Relaxed structures from a DFT study of Hf(OMe)4 adsorbed on Co(0001), with a full layer of H in fcc hollows

They can include metastable forms and reference structures, such as a clean host or a free molecule. Learned potentials proposed many of the starting structures, and made any amorphous part.

A slab (C4Co64H28HfO4, net moment 115.7 μB), relaxed in r2SCAN+rVV10 with the first 32 atoms held:
101
Lattice="9.8533 0 0 -4.9267 8.5332 0 0 0 31" pbc="T T F"
Co 0 1.422 5
Co 2.463 1.422 5
Co 4.927 1.422 5
Co 7.39 1.422 5
Co -1.232 3.555 5
Co 1.232 3.555 5
Co 3.695 3.555 5
Co 6.158 3.555 5
Co -2.463 5.689 5
Co 0 5.689 5
Co 2.463 5.689 5
Co 4.927 5.689 5
Co -3.695 7.822 5
Co -1.232 7.822 5
Co 1.232 7.822 5
Co 3.695 7.822 5
Co 1.232 0.711 7.001
Co 3.695 0.711 7.001
Co 6.158 0.711 7.001
Co 8.622 0.711 7.001
Co 0 2.844 7.001
Co 2.463 2.844 7.001
Co 4.927 2.844 7.001
Co 7.39 2.844 7.001
Co -1.232 4.978 7.001
Co 1.232 4.978 7.001
Co 3.695 4.978 7.001
Co 6.158 4.978 7.001
Co -2.463 7.111 7.001
Co 0 7.111 7.001
Co 2.463 7.111 7.001
Co 4.927 7.111 7.001
Co 2.439 5.703 9.047
Co 1.207 7.838 9.047
Co 3.672 7.837 9.047
Co -0.023 1.438 9.053
Co 2.439 1.437 9.056
Co 4.901 1.438 9.054
Co 7.366 1.439 9.053
Co -1.256 3.57 9.058
Co 1.208 3.569 9.054
Co 3.671 3.568 9.054
Co 6.135 3.57 9.058
Co -2.487 5.703 9.058
Co -0.025 5.703 9.052
Co 4.904 5.703 9.052
Co -3.718 7.838 9.054
Co -1.258 7.838 9.054
Co 1.209 0.725 11.042
Co 3.671 0.725 11.041
Co 6.131 0.728 11.031
Co 8.603 0.725 11.027
Co -0.02 2.86 11.039
Co 2.44 2.859 11.041
Co 4.904 2.857 11.04
Co 7.365 2.859 11.043
Co -1.253 4.991 11.045
Co 1.209 4.987 11.03
Co 3.669 4.988 11.028
Co 6.135 4.993 11.043
Co -2.488 7.127 11.039
Co -0.026 7.13 11.026
Co 2.44 7.127 11.014
Co 4.906 7.129 11.028
H 7.367 0.007 11.935
H 1.217 6.414 11.929
H 3.67 6.417 11.931
H 2.444 0.013 11.97
H 4.909 0.015 11.963
H 9.834 0.01 11.963
H 1.212 2.144 11.969
H 3.674 2.146 11.967
H 6.135 2.14 11.966
H 8.607 2.143 11.953
H -0.013 4.28 11.966
H 2.442 4.282 11.964
H 4.9 4.277 11.957
H 7.371 4.281 11.969
H -1.251 6.418 11.956
H 6.135 6.419 11.961
H 8.475 0.757 14.146
H 0.101 7.062 14.138
H 6.709 0.63 14.234
H 3.757 5.214 14.162
H 1.101 5.603 14.234
H 4.551 6.798 14.206
O 7.484 2.495 14.61
O 5.763 5.187 14.603
O -0.899 5.332 14.611
C 7.587 1.108 14.686
C 4.518 5.809 14.68
C 0.246 6.122 14.683
Hf -2.454 4.339 15.166
H 7.664 0.776 15.728
H 4.207 5.936 15.724
H 0.493 6.361 15.724
O -2.458 4.345 17.07
C -2.449 4.365 18.463
H -1.547 4.861 18.835
H 6.532 4.906 18.845
H 7.381 3.347 18.863

A slab (C4Co64H28HfO4, net moment 115.7 μB), relaxed in r2SCAN+rVV10 with the first 32 atoms held:
101
Lattice="9.8533 0 0 -4.9267 8.5332 0 0 0 31" pbc="T T F"
Co 0 1.422 5
Co 2.463 1.422 5
Co 4.927 1.422 5
Co 7.39 1.422 5
Co -1.232 3.555 5
Co 1.232 3.555 5
Co 3.695 3.555 5
Co 6.158 3.555 5
Co -2.463 5.689 5
Co 0 5.689 5
Co 2.463 5.689 5
Co 4.927 5.689 5
Co -3.695 7.822 5
Co -1.232 7.822 5
Co 1.232 7.822 5
Co 3.695 7.822 5
Co 1.232 0.711 7.001
Co 3.695 0.711 7.001
Co 6.158 0.711 7.001
Co 8.622 0.711 7.001
Co 0 2.844 7.001
Co 2.463 2.844 7.001
Co 4.927 2.844 7.001
Co 7.39 2.844 7.001
Co -1.232 4.978 7.001
Co 1.232 4.978 7.001
Co 3.695 4.978 7.001
Co 6.158 4.978 7.001
Co -2.463 7.111 7.001
Co 0 7.111 7.001
Co 2.463 7.111 7.001
Co 4.927 7.111 7.001
Co 7.365 1.436 9.049
Co -1.257 3.571 9.049
Co 6.133 3.57 9.049
Co -0.024 1.435 9.053
Co 2.438 1.437 9.056
Co 4.899 1.436 9.053
Co 1.208 3.571 9.053
Co 3.669 3.571 9.054
Co -2.488 5.705 9.053
Co -0.024 5.704 9.053
Co 2.438 5.703 9.057
Co 4.9 5.704 9.053
Co -3.72 7.836 9.056
Co -1.257 7.837 9.056
Co 1.206 7.835 9.053
Co 3.669 7.835 9.054
Co 1.204 0.724 11.041
Co 3.671 0.728 11.041
Co 6.129 0.728 11.024
Co 8.604 0.726 11.029
Co -0.024 2.852 11.024
Co 2.441 2.857 11.044
Co 4.9 2.852 11.028
Co 7.365 2.859 11.032
Co -1.261 4.997 11.03
Co 1.212 4.995 11.037
Co 3.664 4.995 11.038
Co 6.139 4.994 11.023
Co -2.485 7.122 11.04
Co -0.028 7.123 11.043
Co 2.439 7.119 11.038
Co 4.901 7.129 11.043
H 7.37 0.016 11.929
H -0.027 4.279 11.928
H 4.907 4.275 11.924
H 2.442 0.012 11.963
H 4.906 0.008 11.962
H 9.828 0.012 11.976
H 1.214 2.148 11.964
H 3.676 2.15 11.975
H 8.591 2.146 11.953
H 6.142 2.153 11.954
H 2.441 4.27 11.967
H 7.373 4.27 11.956
H -1.251 6.407 11.976
H 1.202 6.417 11.966
H 3.681 6.417 11.967
H 6.131 6.413 11.961
H 6.093 0.697 14.142
H -0.046 2.897 14.144
H 6.071 4.987 14.139
H 7.847 0.93 14.232
H 5.365 3.364 14.225
H -1.105 4.315 14.224
O 0.881 4.67 14.613
O 4.067 4.915 14.587
O 2.26 7.552 14.601
C 7 0.398 14.682
C -0.232 3.834 14.682
C 5.345 4.364 14.675
Hf 2.407 5.713 15.16
H 6.903 0.721 15.725
H -0.476 3.592 15.723
H 5.666 4.281 15.719
O 2.425 5.713 17.065
C 2.434 5.709 18.458
H 1.629 5.077 18.846
H 3.387 5.323 18.835
H 2.296 6.722 18.847

A slab (C4Co64H28HfO4, net moment 115.7 μB), relaxed in r2SCAN+rVV10 with the first 32 atoms held:
101
Lattice="9.8533 0 0 -4.9267 8.5332 0 0 0 31" pbc="T T F"
Co 0 1.422 5
Co 2.463 1.422 5
Co 4.927 1.422 5
Co 7.39 1.422 5
Co -1.232 3.555 5
Co 1.232 3.555 5
Co 3.695 3.555 5
Co 6.158 3.555 5
Co -2.463 5.689 5
Co 0 5.689 5
Co 2.463 5.689 5
Co 4.927 5.689 5
Co -3.695 7.822 5
Co -1.232 7.822 5
Co 1.232 7.822 5
Co 3.695 7.822 5
Co 1.232 0.711 7.001
Co 3.695 0.711 7.001
Co 6.158 0.711 7.001
Co 8.622 0.711 7.001
Co 0 2.844 7.001
Co 2.463 2.844 7.001
Co 4.927 2.844 7.001
Co 7.39 2.844 7.001
Co -1.232 4.978 7.001
Co 1.232 4.978 7.001
Co 3.695 4.978 7.001
Co 6.158 4.978 7.001
Co -2.463 7.111 7.001
Co 0 7.111 7.001
Co 2.463 7.111 7.001
Co 4.927 7.111 7.001
Co 1.207 7.836 9.048
Co -0.023 1.437 9.055
Co 2.436 1.438 9.055
Co 4.901 1.438 9.052
Co 7.365 1.438 9.052
Co -1.257 3.57 9.055
Co 1.206 3.568 9.055
Co 3.669 3.569 9.055
Co 6.133 3.57 9.057
Co -2.489 5.703 9.057
Co -0.026 5.702 9.051
Co 2.439 5.702 9.052
Co 4.902 5.703 9.056
Co -3.72 7.837 9.055
Co -1.259 7.836 9.052
Co 3.672 7.836 9.052
Co 1.206 0.728 11.044
Co 3.668 0.727 11.021
Co 6.133 0.731 11.027
Co 8.601 0.726 11.021
Co -0.022 2.857 11.04
Co 2.436 2.857 11.044
Co 4.904 2.857 11.041
Co 7.362 2.858 11.043
Co -1.257 4.994 11.043
Co 1.208 4.989 11.021
Co 3.67 4.994 11.042
Co 6.135 4.991 11.037
Co -2.485 7.123 11.04
Co -0.03 7.122 11.028
Co 2.445 7.121 11.026
Co 4.9 7.124 11.043
H 4.913 0.007 11.933
H 7.36 0.008 11.931
H 1.21 6.423 11.933
H 2.439 0.01 11.957
H 9.834 0.009 11.961
H 1.211 2.144 11.978
H 3.674 2.149 11.959
H 6.137 2.142 11.975
H 8.598 2.148 11.956
H -0.025 4.279 11.955
H 2.445 4.278 11.96
H 4.902 4.277 11.964
H 7.373 4.276 11.969
H -1.249 6.413 11.974
H 3.672 6.413 11.974
H 6.136 6.416 11.965
H 4.839 1.034 14.233
H 7.516 1.081 14.223
H 0.344 5.69 14.216
H 2.117 5.724 14.226
H -0.973 8.031 14.217
H 3.444 8.062 14.22
C 4.053 0.458 14.737
C 8.293 0.497 14.729
O -0.34 1.169 14.693
O 2.847 1.153 14.718
O 1.261 3.922 14.716
C 1.235 5.314 14.733
Hf 1.253 2.08 15.277
H 4.377 0.261 15.766
H 7.973 0.319 15.763
H 1.221 5.694 15.762
O 1.233 2.073 17.183
C 1.199 2.059 18.575
H 0.291 1.565 18.934
H 2.064 1.522 18.976
H 1.215 3.08 18.971

A slab (C4Co64H28HfO4, net moment 115.7 μB), relaxed in r2SCAN+rVV10 with the first 32 atoms held:
101
Lattice="9.8533 0 0 -4.9267 8.5332 0 0 0 31" pbc="T T F"
Co 0 1.422 5
Co 2.463 1.422 5
Co 4.927 1.422 5
Co 7.39 1.422 5
Co -1.232 3.555 5
Co 1.232 3.555 5
Co 3.695 3.555 5
Co 6.158 3.555 5
Co -2.463 5.689 5
Co 0 5.689 5
Co 2.463 5.689 5
Co 4.927 5.689 5
Co -3.695 7.822 5
Co -1.232 7.822 5
Co 1.232 7.822 5
Co 3.695 7.822 5
Co 1.232 0.711 7.001
Co 3.695 0.711 7.001
Co 6.158 0.711 7.001
Co 8.622 0.711 7.001
Co 0 2.844 7.001
Co 2.463 2.844 7.001
Co 4.927 2.844 7.001
Co 7.39 2.844 7.001
Co -1.232 4.978 7.001
Co 1.232 4.978 7.001
Co 3.695 4.978 7.001
Co 6.158 4.978 7.001
Co -2.463 7.111 7.001
Co 0 7.111 7.001
Co 2.463 7.111 7.001
Co 4.927 7.111 7.001
Co -0.025 1.437 9.053
Co 2.439 1.438 9.054
Co 4.902 1.435 9.053
Co 7.365 1.437 9.054
Co -1.258 3.57 9.053
Co 1.207 3.57 9.055
Co 3.67 3.57 9.055
Co 6.133 3.569 9.052
Co -2.486 5.704 9.051
Co -0.024 5.702 9.053
Co 2.438 5.703 9.055
Co 4.9 5.703 9.053
Co -3.721 7.835 9.052
Co -1.258 7.838 9.052
Co 1.208 7.836 9.052
Co 3.671 7.838 9.053
Co 1.211 0.719 11.026
Co 3.668 0.73 11.04
Co 6.137 0.726 11.036
Co 8.595 0.727 11.036
Co 4.901 2.85 11.032
Co -0.031 2.864 11.033
Co 2.445 2.86 11.04
Co 7.366 2.856 11.038
Co -1.251 4.99 11.04
Co 1.206 4.985 11.04
Co 3.664 4.997 11.041
Co 6.138 4.995 11.022
Co -2.488 7.127 11.035
Co -0.03 7.126 11.022
Co 2.448 7.127 11.034
Co 4.897 7.122 11.04
H 1.205 2.146 11.933
H 4.909 4.275 11.93
H 1.212 6.418 11.932
H 2.451 0.009 11.965
H 4.905 0.017 11.95
H 7.368 0.012 11.964
H 9.828 0.011 11.953
H 3.674 2.144 11.976
H 6.138 2.146 11.964
H 8.601 2.145 11.966
H -0.022 4.28 11.975
H 2.441 4.278 11.972
H 7.372 4.275 11.954
H -1.259 6.406 11.958
H 3.676 6.412 11.978
H 6.135 6.42 11.956
H 1.463 0.698 14.17
H 6.034 5.324 14.16
H -0.284 6.958 14.163
H -0.092 1.539 14.271
H 6.067 3.555 14.256
H 1.219 7.891 14.259
O 4.241 4.429 14.618
O 1.402 5.876 14.619
C 0.902 1.459 14.725
O 1.564 2.685 14.681
C 5.633 4.458 14.701
C 0.665 7.056 14.703
Hf 2.407 4.337 15.2
H 5.962 4.523 15.744
H 0.442 7.305 15.747
H 0.784 1.115 15.758
O 2.434 4.381 17.105
C 2.493 4.423 18.496
H 3.533 4.438 18.837
H 2 3.547 18.929
H 1.994 5.321 18.874

A slab (C4Co64H28HfO4, net moment 115.1 μB), relaxed in r2SCAN+rVV10 with the first 32 atoms held:
101
Lattice="9.8533 0 0 -4.9267 8.5332 0 0 0 31" pbc="T T F"
Co 0 1.422 5
Co 2.463 1.422 5
Co 4.927 1.422 5
Co 7.39 1.422 5
Co -1.232 3.555 5
Co 1.232 3.555 5
Co 3.695 3.555 5
Co 6.158 3.555 5
Co -2.463 5.689 5
Co 0 5.689 5
Co 2.463 5.689 5
Co 4.927 5.689 5
Co -3.695 7.822 5
Co -1.232 7.822 5
Co 1.232 7.822 5
Co 3.695 7.822 5
Co 1.232 0.711 7.001
Co 3.695 0.711 7.001
Co 6.158 0.711 7.001
Co 8.622 0.711 7.001
Co 0 2.844 7.001
Co 2.463 2.844 7.001
Co 4.927 2.844 7.001
Co 7.39 2.844 7.001
Co -1.232 4.978 7.001
Co 1.232 4.978 7.001
Co 3.695 4.978 7.001
Co 6.158 4.978 7.001
Co -2.463 7.111 7.001
Co 0 7.111 7.001
Co 2.463 7.111 7.001
Co 4.927 7.111 7.001
Co -0.022 1.438 9.046
Co 2.428 1.394 9.043
Co 4.914 1.396 9.038
Co 7.372 1.439 9.037
Co -1.251 3.571 9.044
Co 1.198 3.569 9.047
Co 3.669 3.587 9.018
Co 6.15 3.571 9.03
Co 4.903 5.697 9.049
Co -3.731 7.826 9.044
Co 1.222 7.821 9.04
Co -2.483 5.703 9.051
Co -0.018 5.697 9.052
Co 2.439 5.697 9.059
Co -1.251 7.835 9.061
Co 3.672 7.831 9.052
H 3.662 2.031 10.217
Co 1.185 0.723 11.048
Co 6.169 0.708 11.013
Co 8.595 0.712 11.022
Co -0.027 2.864 11.031
Co 2.403 2.893 10.992
Co 4.937 2.892 10.961
Co 7.378 2.869 11.011
Co -1.25 4.987 11.019
Co 6.141 5 11.03
Co -2.485 7.145 11.014
Co -0.01 7.132 11.011
Co 2.446 7.122 11.043
Co 4.894 7.115 11.024
Co 1.213 5.003 11.069
Co 3.669 4.977 11.063
Co 3.679 0.759 11.393
H 6.139 2.129 11.89
H 8.595 2.139 11.928
H 7.37 4.284 11.942
H -1.237 6.413 11.906
H 6.118 6.397 11.929
H 7.39 0.006 11.975
H 9.815 0.004 11.953
H 1.216 2.136 11.954
H -0.026 4.287 11.971
H 2.464 4.268 12.006
H 4.907 4.29 11.957
H 1.221 6.417 11.974
H 3.675 6.41 11.971
H 0.092 8.497 12.004
H -2.602 8.516 12.051
O 3.664 1.369 13.555
H 4.806 3.073 13.807
H 5.676 1.542 14.03
H 8.305 0.621 14.145
C 4.724 2.057 14.203
H -1.484 5.112 14.155
H -1.024 2.307 14.315
H 6.606 4.957 14.259
O -2.517 6.873 14.362
Hf 2.257 0.246 14.481
O 0.458 0.896 14.475
C -2.382 5.513 14.639
C 8.991 1.287 14.682
H 4.537 2.108 15.279
H 8.744 1.255 15.749
H -2.302 5.345 15.719
O 2.817 0.586 16.271
C 2.867 0.703 17.659
H 1.929 1.112 18.049
H 3.683 1.372 17.952
H -1.886 8.26 18.122

A slab (C4Co64H28HfO4, net moment 98.7 μB), relaxed in rev-vdW-DF2 with the first 32 atoms held:
101
Lattice="9.8918 0 0 -4.9459 8.5665 0 0 0 31.1209" pbc="T T F"
Co 0 1.428 5.019
Co 2.473 1.428 5.019
Co 4.946 1.428 5.019
Co 7.419 1.428 5.019
Co -1.237 3.569 5.019
Co 1.237 3.569 5.019
Co 3.709 3.569 5.019
Co 6.182 3.569 5.019
Co -2.473 5.711 5.019
Co 0 5.711 5.019
Co 2.473 5.711 5.019
Co 4.946 5.711 5.019
Co -3.709 7.853 5.019
Co -1.237 7.853 5.019
Co 1.237 7.853 5.019
Co 3.709 7.853 5.019
Co 1.237 0.714 7.028
Co 3.709 0.714 7.028
Co 6.182 0.714 7.028
Co 8.656 0.714 7.028
Co 0 2.855 7.028
Co 2.473 2.855 7.028
Co 4.946 2.855 7.028
Co 7.419 2.855 7.028
Co -1.237 4.997 7.028
Co 1.237 4.997 7.028
Co 3.709 4.997 7.028
Co 6.182 4.997 7.028
Co -2.473 7.139 7.028
Co 0 7.139 7.028
Co 2.473 7.139 7.028
Co 4.946 7.139 7.028
Co 0 1.429 9.048
Co 2.472 1.428 9.049
Co 4.944 1.429 9.048
Co 7.418 1.429 9.047
Co 1.235 3.569 9.048
Co 3.708 3.569 9.048
Co -0.002 5.711 9.047
Co 2.472 5.711 9.044
Co 4.946 5.711 9.047
Co -3.71 7.854 9.048
Co -1.239 7.854 9.048
Co 1.234 7.854 9.044
Co 3.709 7.854 9.043
Co -1.238 3.57 9.051
Co 6.181 3.57 9.051
Co -2.474 5.712 9.051
Co 1.235 0.715 11.033
Co 3.707 0.715 11.033
Co 6.178 0.716 11.025
Co 8.655 0.716 11.024
Co -0.001 2.857 11.033
Co 2.471 2.856 11.033
Co 4.944 2.856 11.033
Co 7.417 2.856 11.034
Co -1.238 4.998 11.034
Co 1.234 4.996 11.025
Co 3.707 4.996 11.024
Co 6.18 4.998 11.034
Co -2.475 7.14 11.033
Co -0.004 7.141 11.024
Co 2.471 7.14 11.017
Co 4.946 7.141 11.025
H 1.237 6.43 11.935
H 3.7 6.431 11.935
H 2.467 8.564 11.934
H 2.468 0.003 11.957
H 4.943 0.002 11.952
H 9.886 0.001 11.952
H 1.231 2.144 11.957
H 3.704 2.145 11.957
H 6.176 2.141 11.955
H 8.653 2.142 11.952
H -0.001 4.286 11.955
H 2.467 4.288 11.952
H 4.938 4.285 11.952
H 7.414 4.286 11.955
H -1.241 6.431 11.952
H 6.175 6.431 11.955
H 8.469 0.673 14.227
H 3.792 5.147 14.225
H 0.102 6.978 14.226
H 6.685 0.58 14.269
H 1.089 5.489 14.269
H 4.595 6.741 14.271
O 7.495 2.421 14.738
O 5.79 5.126 14.748
O -0.908 5.25 14.739
C 7.568 1.025 14.763
C 4.54 5.754 14.765
C 0.257 6.024 14.762
Hf 7.424 4.265 15.324
H 7.612 0.649 15.801
H 4.186 5.902 15.801
H 0.559 6.254 15.8
O 7.43 4.26 17.239
C 7.429 4.258 18.638
H 7.419 3.225 19.024
H -1.564 4.766 19.027
H 6.539 4.782 19.026

A slab (C4Co64H28HfO4, net moment 100.5 μB), relaxed in vdW-DF2 with the first 32 atoms held:
101
Lattice="10.2031 0 0 -5.1016 8.8362 0 0 0 32.1005" pbc="T T F"
Co 0 1.472 5.178
Co 2.55 1.472 5.178
Co 5.102 1.472 5.178
Co 7.652 1.472 5.178
Co -1.276 3.681 5.178
Co 1.276 3.681 5.178
Co 3.826 3.681 5.178
Co 6.377 3.681 5.178
Co -2.55 5.891 5.178
Co 0 5.891 5.178
Co 2.55 5.891 5.178
Co 5.102 5.891 5.178
Co -3.826 8.1 5.178
Co -1.276 8.1 5.178
Co 1.276 8.1 5.178
Co 3.826 8.1 5.178
Co 1.276 0.736 7.25
Co 3.826 0.736 7.25
Co 6.377 0.736 7.25
Co 8.928 0.736 7.25
Co 0 2.945 7.25
Co 2.55 2.945 7.25
Co 5.102 2.945 7.25
Co 7.652 2.945 7.25
Co -1.276 5.155 7.25
Co 1.276 5.155 7.25
Co 3.826 5.155 7.25
Co 6.377 5.155 7.25
Co -2.55 7.363 7.25
Co 0 7.363 7.25
Co 2.55 7.363 7.25
Co 5.102 7.363 7.25
Co -0.002 1.475 9.333
Co 2.548 1.474 9.335
Co 5.098 1.475 9.333
Co 7.649 1.475 9.332
Co -1.278 3.683 9.335
Co 1.273 3.682 9.333
Co 3.823 3.682 9.333
Co 6.374 3.683 9.335
Co -2.554 5.893 9.335
Co -0.004 5.892 9.332
Co 2.548 5.892 9.328
Co 5.1 5.892 9.332
Co -3.828 8.102 9.333
Co -1.279 8.102 9.333
Co 1.272 8.102 9.328
Co 3.824 8.102 9.328
Co 1.271 0.739 11.383
Co 3.822 0.739 11.383
Co 6.37 0.74 11.374
Co 8.925 0.74 11.373
Co -0.004 2.948 11.382
Co 2.546 2.948 11.383
Co 5.096 2.948 11.383
Co 7.648 2.948 11.383
Co -1.28 5.157 11.383
Co 1.271 5.155 11.374
Co 3.821 5.155 11.374
Co 6.372 5.157 11.383
Co -2.555 7.367 11.383
Co -0.006 7.368 11.374
Co 2.546 7.366 11.367
Co 5.099 7.368 11.374
H 2.542 0.005 12.277
H 5.095 0.004 12.273
H 7.644 0.001 12.255
H 10.193 0.004 12.273
H 1.267 2.214 12.277
H 3.818 2.214 12.277
H 6.366 2.211 12.271
H 8.922 2.211 12.27
H -0.005 4.422 12.271
H 2.542 4.425 12.273
H 5.089 4.423 12.27
H 7.644 4.423 12.274
H -1.282 6.636 12.27
H 1.27 6.634 12.255
H 3.814 6.634 12.255
H 6.367 6.635 12.271
H 6.785 0.736 14.709
H 8.562 0.744 14.709
H 1.074 5.514 14.712
H 4.017 5.464 14.71
H 0.176 7.047 14.709
H 4.895 7.009 14.709
C 7.672 1.129 15.219
O 7.665 2.55 15.189
O 6.027 5.344 15.2
O -0.938 5.366 15.187
C 4.791 6.046 15.221
C 0.288 6.084 15.22
Hf -2.549 4.419 15.798
H 7.673 0.765 16.253
H 4.47 6.229 16.253
H 0.6 6.268 16.254
O -2.541 4.415 17.744
C -2.546 4.414 19.164
H 7.775 3.394 19.54
H 6.713 4.821 19.538
H -1.724 5.027 19.544
